Relaxed structures from a DFT study of the aqueous cleavage of the Si-O bond of SiF3-OH by OH⁻; 3 further explicit waters

They can include metastable forms and fragments. Learned potentials proposed many of the starting structures.

The reactants' complex (3 F, 8 H, 5 O and 1 Si atoms, charge -1, singlet), relaxed in B3LYP-D4 in a continuum of water:
17
pbc="F F F"
F 2.598 -0.988 2.068
Si 1.204 -1.551 1.496
F 0.414 -2.004 2.821
F 1.618 -2.948 0.814
O 0.43 -0.574 0.571
O -2.222 0.165 0.678
O -1.291 1.788 -1.617
O -0.102 -0.747 -2.066
O 0.72 2.099 0.339
H 1.598 2.281 -0.026
H -2.174 0.779 -0.079
H -0.959 0.918 -1.931
H -0.596 2.06 -0.978
H 0.115 -0.765 -1.097
H -0.749 -1.458 -2.188
H 0.692 1.113 0.462
H -1.296 -0.169 0.733

The products' complex (3 F, 8 H, 5 O and 1 Si atoms, charge -1, singlet), relaxed in B3LYP-D4 in a continuum of water:
17
pbc="F F F"
F -2.997 0.654 1.411
Si -1.942 -0.201 0.367
F -3.232 -1.092 -0.147
F -0.934 -1.142 -0.639
O 2.515 0.392 -0.739
O -1.577 1.206 -0.427
O 1.653 -0.931 1.494
O 0.451 1.279 -2.295
O -1.06 -0.761 1.688
H -0.889 1.143 -1.13
H -1.365 -0.408 2.537
H 0.666 -0.906 1.568
H 0.361 0.642 -3.02
H 2.199 -0.076 0.076
H 1.216 0.949 -1.759
H 1.875 -1.872 1.426
H 3.059 1.125 -0.414

An intermediate (3 F, 8 H, 5 O and 1 Si atoms, charge -1, singlet), relaxed in B3LYP-D4 in a continuum of water:
17
pbc="F F F"
F 0.281 3.181 0.592
Si 0.432 1.551 0.714
F -0.251 1.393 -0.838
F 1.112 1.749 2.275
O 1.834 0.839 0.145
O -0.853 0.682 1.347
O -2.11 -1.565 0.352
O 1.724 -1.53 -1.39
O -0.968 -0.969 -2.117
H -1.661 -0.774 0.735
H -0.81 0.581 2.31
H -1.698 -2.323 0.794
H -1.431 -1.324 -1.324
H 2.528 0.758 0.816
H 1.816 -0.713 -0.855
H -0.746 -0.06 -1.836
H 0.802 -1.474 -1.72

An intermediate (3 F, 8 H, 5 O and 1 Si atoms, charge -1, singlet), relaxed in B3LYP-D4 in a continuum of water:
17
pbc="F F F"
F 0.964 0.527 2.667
Si 0.112 -0.364 1.481
F -0.864 0.991 1.197
F -0.937 -0.988 2.657
O -0.678 -1.155 0.144
O 1.287 -1.634 1.548
O 1.367 0.563 0.166
O 0.246 1.7 -1.968
O -1.928 0.099 -1.823
H -0.29 -2.016 -0.057
H 1.91 -1.515 2.277
H 0.938 1.002 -0.627
H 2.007 -0.075 -0.188
H -0.013 2.619 -1.8
H -0.605 1.19 -2.017
H -1.489 -0.427 -1.092
H -2.026 -0.518 -2.563

An intermediate (3 F, 8 H, 5 O and 1 Si atoms, charge -1, singlet), relaxed in B3LYP-D4 in a continuum of water:
17
pbc="F F F"
F -2.482 1.197 -0.156
Si -1.532 -0.212 -0.366
F -2.084 -0.293 -1.984
F -2.793 -1.22 0.149
O -0.183 1.126 -1.104
O -0.853 0.001 1.224
O -0.362 -1.436 -0.66
O 1.68 -0.379 1.906
O 2.373 0.686 -0.483
H -0.366 2.031 -0.805
H -1.267 0.725 1.711
H -0.449 -1.805 -1.548
H 0.709 -0.278 1.678
H 1.822 -1.333 1.997
H 2.249 0.229 0.391
H 0.778 0.944 -0.88
H 2.76 0.018 -1.069
